Relaxed structures from a DFT study of these cases:
- a 2-atom Ni cluster on monolayer MoS2
- a single Ni adatom on monolayer MoS2
- a 3-atom Ni cluster on monolayer MoS2
- a 4-atom Ni cluster on monolayer MoS2
- a 5-atom Ni cluster on monolayer MoS2
- a 6-atom Ni cluster on monolayer MoS2

They can include metastable forms and reference structures, such as a clean host or a free molecule. Learned potentials proposed many of the starting structures, and made any amorphous part.

A slab (Mo16Ni5S32), relaxed in PBEsol:
53
Lattice="12.5632 0 0 6.2816 10.8801 0 0 0 21.3849" pbc="T T F"
S 1.566 0.921 1.935
S 10.996 0.915 1.931
S 4.694 6.345 1.936
S 6.281 9.065 1.93
S 9.434 9.053 1.942
S 15.69 9.055 1.94
S 4.714 0.908 1.963
S 7.845 0.906 1.961
S 3.133 3.633 1.958
S 6.282 3.623 1.965
S 9.433 3.637 1.97
S 12.57 3.638 1.963
S 7.868 6.343 1.953
S 10.995 6.346 1.984
S 14.124 6.347 1.967
S 12.56 9.056 1.966
Mo 12.562 0.001 3.488
Mo 1.573 2.719 3.522
Mo 4.69 2.732 3.498
Mo 7.868 2.725 3.5
Mo 11.009 2.711 3.519
Mo 9.422 5.443 3.514
Mo 12.569 5.437 3.54
Mo 15.702 5.443 3.52
Mo 6.271 5.468 3.5
Mo 7.854 8.169 3.499
Mo 10.989 8.168 3.534
Mo 14.133 8.161 3.528
Mo 17.271 8.159 3.494
Mo 9.393 10.865 3.497
Mo 12.563 10.858 3.501
Mo 15.728 10.866 3.497
S 6.276 9.074 5.047
S 1.555 0.896 5.061
S 4.639 0.868 5.089
S 7.917 0.871 5.099
S 11.011 0.888 5.06
S 12.57 3.616 5.085
S 3.099 3.653 5.147
S 6.283 3.699 5.089
S 14.145 6.349 5.087
S 4.704 6.365 5.064
S 7.796 6.394 5.11
S 11.03 6.374 5.144
S 9.403 9.066 5.071
S 15.721 9.063 5.065
S 9.496 3.577 5.175
S 12.566 9.025 5.154
Ni 6.274 0.072 6.129
Ni 4.766 2.686 6.123
Ni 7.818 2.706 6.145
Ni 9.386 5.433 6.08
Ni 6.282 1.829 7.613

A slab (Mo16Ni5S32), relaxed in rev-vdW-DF2:
53
Lattice="12.6803 0 0 6.3402 10.9815 0 0 0 21.5842" pbc="T T F"
S 1.58 0.93 1.957
S 4.757 0.916 1.986
S 7.921 0.914 1.985
S 11.099 0.925 1.954
S 3.163 3.665 1.985
S 6.341 3.658 1.989
S 9.518 3.671 1.999
S 12.686 3.67 1.989
S 4.738 6.405 1.957
S 7.941 6.403 1.976
S 11.096 6.404 2.008
S 14.257 6.405 1.99
S 6.34 9.149 1.952
S 9.521 9.139 1.963
S 12.678 9.143 1.989
S 15.839 9.139 1.961
Mo 12.679 0.002 3.52
Mo 7.94 2.749 3.538
Mo 4.735 2.757 3.535
Mo 6.329 5.521 3.531
Mo 7.927 8.246 3.531
Mo 17.432 8.235 3.525
Mo 9.479 10.965 3.528
Mo 12.68 10.96 3.536
Mo 15.877 10.965 3.527
Mo 1.586 2.744 3.556
Mo 11.11 2.736 3.553
Mo 9.509 5.495 3.55
Mo 12.687 5.487 3.572
Mo 15.85 5.495 3.553
Mo 11.092 8.245 3.565
Mo 14.266 8.237 3.558
S 1.569 0.902 5.103
S 4.681 0.875 5.129
S 7.992 0.874 5.138
S 11.114 0.895 5.103
S 12.686 3.65 5.127
S 6.342 3.736 5.13
S 4.749 6.425 5.106
S 14.278 6.41 5.128
S 15.868 9.146 5.106
S 6.335 9.159 5.088
S 9.491 9.151 5.112
S 9.577 3.609 5.227
S 3.131 3.685 5.188
S 11.134 6.435 5.185
S 7.867 6.456 5.154
S 12.684 9.113 5.194
Ni 9.477 5.49 6.148
Ni 6.333 0.086 6.205
Ni 4.825 2.702 6.2
Ni 7.874 2.717 6.222
Ni 6.338 1.841 7.74

A slab (Mo16Ni6S32), relaxed in r2SCAN+rVV10:
54
Lattice="12.6896 0 0 6.3448 10.9895 0 0 0 21.6" pbc="T T F"
S 1.601 0.942 1.976
S 4.785 0.929 2.012
S 7.922 0.922 2.019
S 11.082 0.933 1.987
S 3.188 3.664 2.003
S 6.347 3.652 2.018
S 9.502 3.659 2
S 12.691 3.665 1.98
S 4.76 6.378 1.991
S 7.925 6.365 1.981
S 11.099 6.394 1.988
S 14.281 6.399 1.987
S 6.332 9.16 1.956
S 9.538 9.167 1.97
S 12.697 9.181 1.994
S 15.841 9.165 1.983
Mo 3.181 0.026 3.515
Mo 9.509 0.004 3.531
Mo 12.693 0.026 3.492
Mo 12.695 5.49 3.543
Mo 7.934 8.209 3.477
Mo 11.127 8.228 3.508
Mo 14.259 8.225 3.544
Mo 17.427 8.219 3.493
Mo 6.348 0.004 3.587
Mo 7.933 2.747 3.581
Mo 4.76 2.751 3.579
Mo 11.101 2.771 3.551
Mo 14.279 2.767 3.55
Mo 3.171 5.491 3.562
Mo 6.343 5.485 3.57
Mo 9.511 5.486 3.56
S 6.348 9.151 5.041
S 3.167 3.67 5.121
S 6.346 3.664 5.133
S 9.523 3.666 5.12
S 12.694 3.679 5.102
S 11.108 6.367 5.146
S 14.266 6.403 5.104
S 9.514 9.146 5.085
S 15.808 9.107 5.146
S 4.768 0.925 5.179
S 7.927 0.929 5.193
S 1.574 0.977 5.169
S 11.132 0.978 5.16
S 4.757 6.393 5.162
S 7.931 6.398 5.15
S 12.721 9.165 5.157
Ni 7.913 8.34 6.146
Ni 11.06 8.261 6.115
Ni 17.49 8.336 6.137
Ni 9.454 10.915 6.149
Ni 15.952 10.934 6.13
Ni 6.347 10.904 6.155

A slab (Mo16Ni6S32), relaxed in r2SCAN+rVV10:
54
Lattice="12.6896 0 0 6.3448 10.9895 0 0 0 21.6" pbc="T T F"
S 1.61 0.906 1.983
S 4.757 0.898 2.032
S 7.919 0.898 2.005
S 11.089 0.917 1.972
S 3.175 3.64 1.98
S 6.346 3.633 1.986
S 9.518 3.659 1.966
S 12.684 3.675 1.976
S 4.761 6.414 1.963
S 7.954 6.429 1.983
S 11.117 6.435 1.997
S 14.25 6.436 1.987
S 6.364 9.164 1.984
S 9.528 9.165 2.033
S 12.676 9.164 2.032
S 15.832 9.167 1.994
Mo 12.689 0.029 3.522
Mo 4.758 2.739 3.536
Mo 7.951 2.735 3.545
Mo 11.1 2.749 3.529
Mo 14.256 2.735 3.533
Mo 6.372 5.476 3.496
Mo 9.544 5.484 3.53
Mo 15.827 5.488 3.487
Mo 7.941 8.248 3.548
Mo 17.434 8.274 3.502
Mo 3.162 0 3.593
Mo 6.346 -0.001 3.592
Mo 9.518 0.002 3.556
Mo 12.688 5.497 3.554
Mo 11.1 8.238 3.593
Mo 14.27 8.245 3.577
S 4.755 6.405 5.008
S 1.562 0.929 5.108
S 7.95 0.923 5.12
S 11.107 0.931 5.092
S 3.097 3.639 5.147
S 9.538 3.657 5.092
S 12.679 3.657 5.088
S 7.985 6.358 5.14
S 11.106 6.389 5.118
S 6.332 9.238 5.125
S 12.691 9.156 5.142
S 4.756 0.903 5.199
S 6.416 3.645 5.17
S 14.258 6.416 5.163
S 9.527 9.165 5.213
S 15.844 9.175 5.17
Ni 4.751 2.847 6.133
Ni 3.278 5.492 6.134
Ni 6.269 5.548 6.192
Ni 4.824 8.14 6.171
Ni 7.821 8.183 6.186
Ni 6.304 7.29 7.735

A slab (Mo16Ni6S32), relaxed in r2SCAN+rVV10:
54
Lattice="12.6896 0 0 6.3448 10.9895 0 0 0 21.6" pbc="T T F"
S 1.591 0.914 1.996
S 4.764 0.925 2.016
S 7.926 0.918 2.012
S 11.085 0.912 1.999
S 9.505 3.644 1.983
S 3.193 3.651 1.977
S 6.34 3.654 2.016
S 12.68 3.658 1.961
S 4.762 6.409 1.995
S 7.928 6.4 1.992
S 11.104 6.411 1.953
S 14.275 6.422 1.962
S 6.344 9.159 2.02
S 9.525 9.167 1.993
S 12.7 9.178 1.983
S 15.856 9.175 1.999
Mo 3.181 0.004 3.535
Mo 12.677 0.026 3.535
Mo 11.103 2.751 3.541
Mo 14.274 2.774 3.527
Mo 6.345 5.484 3.535
Mo 9.54 5.479 3.527
Mo 12.687 5.495 3.513
Mo 15.838 5.483 3.527
Mo 7.954 8.229 3.531
Mo 11.129 8.231 3.528
Mo 14.27 8.24 3.541
Mo 17.42 8.24 3.536
Mo 6.345 -0.001 3.57
Mo 9.507 0.005 3.574
Mo 7.931 2.747 3.571
Mo 4.753 2.75 3.579
S 7.924 0.92 5.126
S 1.584 1.011 5.15
S 3.153 3.675 5.098
S 9.532 3.668 5.101
S 12.688 3.683 5.08
S 4.676 6.367 5.149
S 11.126 6.398 5.077
S 14.258 6.402 5.079
S 12.693 9.144 5.101
S 4.777 0.923 5.184
S 11.071 0.953 5.159
S 6.348 3.645 5.184
S 8.017 6.365 5.154
S 9.598 9.107 5.157
S 6.35 9.156 5.175
S 15.815 9.166 5.158
Ni 6.346 5.59 6.128
Ni 9.436 10.943 6.127
Ni 0.035 0.02 6.167
Ni 4.762 8.203 6.169
Ni 7.981 8.208 6.177
Ni 6.378 9.146 7.513

A slab (Mo16Ni6S32), relaxed in r2SCAN+rVV10:
54
Lattice="12.6896 0 0 6.3448 10.9895 0 0 0 21.6" pbc="T T F"
S 1.559 0.932 1.982
S 4.758 0.916 1.954
S 7.959 0.933 1.98
S 11.104 0.945 1.997
S 3.143 3.678 1.982
S 6.374 3.679 1.98
S 9.535 3.673 2.032
S 12.673 3.673 2.034
S 4.759 6.406 1.967
S 7.956 6.397 1.998
S 11.104 6.391 2.034
S 14.252 6.397 1.998
S 9.518 9.126 1.982
S 12.687 9.125 1.983
S 6.347 9.159 1.969
S 15.859 9.16 1.967
Mo 4.759 2.778 3.481
Mo 7.94 2.752 3.534
Mo 14.266 2.751 3.537
Mo 6.348 5.515 3.542
Mo 15.859 5.515 3.543
Mo 4.757 8.241 3.518
Mo 7.915 8.229 3.543
Mo 11.102 8.232 3.537
Mo 14.291 8.23 3.543
Mo 9.49 10.974 3.483
Mo 12.716 10.975 3.481
Mo 15.881 10.982 3.542
Mo 19.015 10.982 3.544
Mo 11.103 2.744 3.598
Mo 9.514 5.496 3.598
Mo 12.692 5.497 3.599
S 4.76 0.916 5.01
S 11.103 0.895 5.118
S 4.76 6.434 5.086
S 7.913 6.421 5.118
S 14.296 6.422 5.118
S 6.324 9.146 5.084
S 15.882 9.147 5.085
S 1.542 0.861 5.162
S 7.976 0.862 5.158
S 3.199 3.728 5.161
S 6.321 3.728 5.158
S 9.524 3.667 5.203
S 12.682 3.666 5.204
S 11.102 6.402 5.204
S 9.448 9.147 5.162
S 12.76 9.149 5.161
Ni 3.252 0.046 6.141
Ni 6.269 0.048 6.141
Ni 1.677 2.697 6.131
Ni 4.762 2.658 6.141
Ni 7.841 2.696 6.13
Ni 11.105 8.345 6.131

A slab (Mo16Ni6S32), relaxed in r2SCAN+rVV10:
54
Lattice="12.6896 0 0 6.3448 10.9895 0 0 0 21.6" pbc="T T F"
S 4.759 6.411 1.946
S 1.609 0.903 1.998
S 4.759 0.895 2.037
S 7.908 0.902 1.999
S 11.103 0.915 1.968
S 3.173 3.627 1.979
S 6.345 3.628 1.978
S 9.516 3.663 1.968
S 12.691 3.664 1.967
S 7.961 6.428 1.978
S 11.103 6.437 1.998
S 14.245 6.429 1.978
S 6.375 9.175 1.978
S 9.536 9.168 2.037
S 12.671 9.168 2.037
S 15.831 9.176 1.978
Mo 9.514 0.02 3.544
Mo 12.693 0.02 3.544
Mo 4.759 2.738 3.536
Mo 7.947 2.734 3.544
Mo 11.104 2.748 3.521
Mo 14.26 2.734 3.544
Mo 6.372 5.479 3.478
Mo 9.537 5.488 3.544
Mo 12.67 5.488 3.543
Mo 15.835 5.479 3.477
Mo 7.939 8.247 3.536
Mo 14.268 8.247 3.536
Mo 17.448 8.273 3.478
Mo 3.168 0.003 3.601
Mo 6.349 0.003 3.602
Mo 11.104 8.237 3.602
S 4.758 6.41 4.997
S 1.566 0.927 5.122
S 7.951 0.927 5.123
S 11.103 0.939 5.088
S 9.537 3.652 5.088
S 12.67 3.652 5.089
S 11.104 6.387 5.122
S 4.759 0.91 5.208
S 3.105 3.656 5.159
S 6.413 3.656 5.16
S 7.971 6.355 5.158
S 14.236 6.355 5.158
S 6.317 9.221 5.158
S 9.522 9.161 5.208
S 12.685 9.161 5.208
S 15.89 9.22 5.16
Ni 4.759 2.86 6.133
Ni 3.262 5.547 6.142
Ni 6.255 5.548 6.143
Ni 4.76 8.138 6.143
Ni 7.831 8.185 6.133
Ni 14.374 8.185 6.133

A slab (Mo16Ni6S32), relaxed in r2SCAN+rVV10:
54
Lattice="12.6896 0 0 6.3448 10.9895 0 0 0 21.6" pbc="T T F"
S 1.572 0.929 1.982
S 4.754 0.916 1.962
S 7.949 0.93 1.979
S 11.101 0.941 1.982
S 3.146 3.674 1.982
S 6.37 3.681 1.986
S 9.534 3.671 2.032
S 12.679 3.668 2.033
S 4.762 6.412 1.965
S 7.952 6.41 2.007
S 11.104 6.396 2.031
S 14.25 6.411 1.997
S 6.354 9.145 1.97
S 9.522 9.126 1.993
S 12.681 9.123 1.986
S 15.852 9.149 1.973
Mo 4.761 2.78 3.497
Mo 7.938 2.752 3.536
Mo 14.267 2.753 3.548
Mo 6.346 5.518 3.547
Mo 15.857 5.523 3.531
Mo 4.758 8.24 3.523
Mo 9.496 10.961 3.502
Mo 12.713 10.962 3.486
Mo 15.883 10.979 3.533
Mo 19.009 10.975 3.522
Mo 11.108 2.738 3.593
Mo 9.517 5.497 3.593
Mo 12.694 5.494 3.591
Mo 7.928 8.243 3.559
Mo 11.104 8.236 3.575
Mo 14.274 8.24 3.553
S 4.766 0.914 5.008
S 1.524 0.864 5.126
S 7.99 0.862 5.147
S 11.104 0.887 5.11
S 3.191 3.736 5.141
S 4.753 6.435 5.091
S 7.917 6.422 5.123
S 11.106 6.413 5.143
S 14.292 6.424 5.119
S 6.326 9.153 5.091
S 15.875 9.151 5.087
S 6.326 3.733 5.171
S 9.531 3.667 5.2
S 12.68 3.668 5.214
S 9.514 9.134 5.171
S 12.693 9.139 5.164
Ni 6.295 0.095 6.134
Ni 7.848 2.688 6.132
Ni 3.228 0.106 6.17
Ni 1.697 2.679 6.187
Ni 4.752 2.655 6.191
Ni 3.228 1.812 7.734

A slab (Mo16Ni6S32), relaxed in r2SCAN+rVV10:
54
Lattice="12.6896 0 0 6.3448 10.9895 0 0 0 21.6" pbc="T T F"
S 1.58 0.933 1.999
S 4.756 0.917 2.02
S 7.939 0.924 1.993
S 11.113 0.937 1.984
S 3.154 3.66 1.999
S 6.348 3.661 1.994
S 9.524 3.67 2.015
S 12.684 3.666 2.014
S 4.748 6.406 1.96
S 7.951 6.399 1.974
S 11.101 6.401 2.015
S 14.262 6.391 1.983
S 12.687 9.148 1.992
S 6.343 9.169 1.96
S 9.521 9.156 1.994
S 15.863 9.158 1.954
Mo 4.747 2.773 3.535
Mo 7.941 2.752 3.534
Mo 6.343 5.521 3.525
Mo 15.861 5.501 3.541
Mo 7.907 8.23 3.525
Mo 11.104 8.231 3.534
Mo 14.299 8.226 3.529
Mo 17.447 8.243 3.512
Mo 9.489 10.987 3.535
Mo 12.711 10.977 3.531
Mo 15.888 10.979 3.529
Mo 19.029 10.988 3.541
Mo 11.104 2.747 3.573
Mo 14.267 2.753 3.574
Mo 9.512 5.498 3.576
Mo 12.691 5.495 3.573
S 11.108 0.901 5.103
S 12.684 3.667 5.13
S 6.344 3.759 5.147
S 4.757 6.429 5.079
S 7.912 6.422 5.097
S 14.291 6.415 5.103
S 6.328 9.149 5.079
S 9.434 9.111 5.147
S 15.884 9.145 5.077
S 1.538 0.924 5.16
S 4.761 0.915 5.176
S 8.01 0.866 5.157
S 3.141 3.702 5.159
S 9.534 3.674 5.186
S 11.103 6.391 5.186
S 12.773 9.114 5.156
Ni 7.85 2.703 6.128
Ni 11.102 8.335 6.129
Ni 4.798 2.774 6.165
Ni 9.516 10.942 6.166
Ni 12.737 10.961 6.178
Ni 4.778 0.905 7.508

A slab (Mo16Ni6S32), relaxed in PBEsol:
54
Lattice="12.5632 0 0 6.2816 10.8801 0 0 0 21.3849" pbc="T T F"
S 10.992 0.904 1.926
S 3.144 3.591 1.944
S 6.279 3.591 1.944
S 9.42 3.628 1.926
S 12.566 3.628 1.926
S 4.711 6.347 1.92
S 7.881 6.367 1.944
S 14.104 6.368 1.944
S 6.314 9.082 1.943
S 15.671 9.082 1.944
S 1.597 0.892 1.957
S 4.711 0.887 2
S 7.826 0.892 1.958
S 10.993 6.378 1.958
S 9.44 9.076 2
S 12.545 9.076 2
Mo 9.418 0.021 3.506
Mo 12.567 0.021 3.506
Mo 4.711 2.71 3.509
Mo 7.868 2.706 3.507
Mo 10.993 2.72 3.48
Mo 14.117 2.706 3.507
Mo 6.311 5.423 3.451
Mo 9.443 5.433 3.506
Mo 12.543 5.433 3.506
Mo 15.675 5.423 3.451
Mo 7.861 8.165 3.509
Mo 14.125 8.165 3.509
Mo 17.274 8.194 3.451
Mo 3.137 0.002 3.567
Mo 6.285 0.002 3.567
Mo 10.993 8.156 3.568
S 4.711 6.347 4.96
S 1.549 0.918 5.088
S 7.873 0.918 5.088
S 10.993 0.932 5.051
S 3.063 3.613 5.121
S 6.359 3.613 5.121
S 9.444 3.614 5.051
S 12.541 3.615 5.051
S 7.903 6.286 5.121
S 10.993 6.321 5.088
S 14.083 6.286 5.121
S 6.255 9.141 5.121
S 15.731 9.141 5.121
S 4.711 0.894 5.175
S 9.432 9.073 5.175
S 12.553 9.074 5.175
Ni 4.711 2.829 6.106
Ni 3.223 5.488 6.116
Ni 6.2 5.488 6.116
Ni 4.712 8.065 6.116
Ni 7.756 8.104 6.106
Ni 14.229 8.105 6.106

A slab (Mo16Ni6S32), relaxed in rev-vdW-DF2:
54
Lattice="12.6803 0 0 6.3402 10.9815 0 0 0 21.5842" pbc="T T F"
S 11.095 0.913 1.949
S 9.508 3.661 1.949
S 12.682 3.661 1.949
S 1.608 0.902 1.977
S 4.755 0.898 2.017
S 7.902 0.902 1.977
S 3.172 3.629 1.971
S 6.338 3.629 1.971
S 4.755 6.406 1.952
S 7.95 6.424 1.971
S 11.095 6.434 1.977
S 14.24 6.424 1.971
S 6.368 9.164 1.971
S 9.527 9.159 2.018
S 12.664 9.159 2.018
S 15.822 9.165 1.971
Mo 9.506 0.022 3.538
Mo 12.684 0.022 3.537
Mo 4.755 2.734 3.541
Mo 7.942 2.731 3.538
Mo 11.095 2.745 3.514
Mo 14.248 2.731 3.539
Mo 6.368 5.474 3.492
Mo 9.531 5.483 3.537
Mo 12.659 5.483 3.537
Mo 15.823 5.475 3.492
Mo 7.935 8.242 3.541
Mo 14.256 8.242 3.541
Mo 17.435 8.268 3.492
Mo 3.165 0.003 3.592
Mo 6.345 0.003 3.591
Mo 11.095 8.231 3.594
S 4.755 6.406 5.022
S 1.565 0.926 5.127
S 7.944 0.926 5.127
S 11.095 0.939 5.093
S 9.532 3.648 5.093
S 12.659 3.649 5.094
S 11.095 6.382 5.127
S 4.755 0.895 5.209
S 3.095 3.643 5.167
S 6.416 3.643 5.167
S 7.978 6.349 5.166
S 14.213 6.349 5.167
S 6.317 9.226 5.166
S 9.526 9.162 5.21
S 12.664 9.162 5.21
S 15.874 9.225 5.167
Ni 4.755 2.843 6.169
Ni 3.245 5.534 6.185
Ni 6.266 5.535 6.186
Ni 4.756 8.15 6.186
Ni 7.839 8.187 6.169
Ni 14.35 8.187 6.169

A slab (Mo16Ni6S32), relaxed in PBEsol:
54
Lattice="12.5632 0 0 6.2816 10.8801 0 0 0 21.3849" pbc="T T F"
S 4.704 0.91 1.94
S 10.992 0.929 1.948
S 6.309 3.642 1.942
S 4.707 6.349 1.928
S 9.43 9.033 1.944
S 6.288 9.059 1.933
S 15.692 9.057 1.94
S 1.553 0.921 1.954
S 7.868 0.917 1.951
S 3.112 3.641 1.954
S 9.44 3.632 1.985
S 12.553 3.631 1.987
S 7.877 6.345 1.952
S 10.996 6.331 1.982
S 14.112 6.348 1.964
S 12.558 9.037 1.953
Mo 7.863 2.726 3.502
Mo 14.119 2.73 3.513
Mo 4.718 2.762 3.466
Mo 9.423 5.441 3.546
Mo 6.286 5.467 3.499
Mo 15.701 5.465 3.51
Mo 4.712 8.157 3.49
Mo 7.852 8.156 3.512
Mo 10.994 8.15 3.533
Mo 14.131 8.158 3.525
Mo 9.396 10.842 3.468
Mo 12.581 10.855 3.47
Mo 15.726 10.87 3.503
Mo 18.821 10.867 3.5
Mo 10.996 2.714 3.553
Mo 12.565 5.439 3.551
S 4.699 0.913 4.98
S 7.914 0.85 5.112
S 1.51 0.855 5.106
S 10.994 0.885 5.081
S 3.162 3.695 5.127
S 6.286 3.721 5.115
S 10.993 6.347 5.104
S 4.714 6.37 5.059
S 7.84 6.358 5.079
S 14.145 6.356 5.09
S 9.419 9.009 5.13
S 12.559 9.046 5.131
S 6.27 9.056 5.058
S 15.72 9.057 5.06
S 9.441 3.636 5.16
S 12.536 3.643 5.172
Ni 3.187 0.037 6.115
Ni 6.214 0.111 6.116
Ni 1.639 2.674 6.139
Ni 4.761 2.663 6.139
Ni 7.767 2.663 6.105
Ni 3.223 1.782 7.584

A slab (Mo16Ni6S32), relaxed in rev-vdW-DF2:
54
Lattice="12.6803 0 0 6.3402 10.9815 0 0 0 21.5842" pbc="T T F"
S 1.57 0.927 1.98
S 4.749 0.918 1.968
S 7.939 0.926 1.977
S 11.095 0.935 1.968
S 3.146 3.672 1.979
S 6.365 3.674 1.97
S 9.524 3.664 2.007
S 12.671 3.664 2.007
S 4.753 6.408 1.952
S 7.946 6.405 1.976
S 11.098 6.392 2
S 14.246 6.406 1.982
S 6.346 9.143 1.957
S 9.515 9.122 1.969
S 12.675 9.126 1.975
S 15.842 9.142 1.962
Mo 4.762 2.786 3.506
Mo 7.936 2.752 3.538
Mo 14.25 2.756 3.545
Mo 6.343 5.516 3.534
Mo 15.847 5.517 3.541
Mo 4.756 8.233 3.524
Mo 7.924 8.233 3.546
Mo 9.486 10.943 3.506
Mo 12.699 10.956 3.506
Mo 15.873 10.971 3.534
Mo 18.996 10.967 3.533
Mo 11.099 2.738 3.58
Mo 9.511 5.493 3.575
Mo 12.682 5.49 3.578
Mo 11.095 8.226 3.562
Mo 14.264 8.233 3.552
S 4.746 0.919 5.036
S 1.524 0.865 5.149
S 11.095 0.894 5.121
S 4.757 6.429 5.102
S 7.914 6.416 5.121
S 11.096 6.407 5.141
S 14.275 6.416 5.128
S 6.328 9.141 5.101
S 15.864 9.143 5.1
S 7.988 0.86 5.159
S 3.187 3.73 5.167
S 9.535 3.675 5.198
S 12.65 3.679 5.209
S 6.344 3.751 5.168
S 9.508 9.094 5.172
S 12.679 9.123 5.17
Ni 3.214 0.042 6.187
Ni 6.278 0.1 6.183
Ni 1.65 2.701 6.205
Ni 4.793 2.689 6.211
Ni 7.852 2.693 6.17
Ni 3.24 1.802 7.683
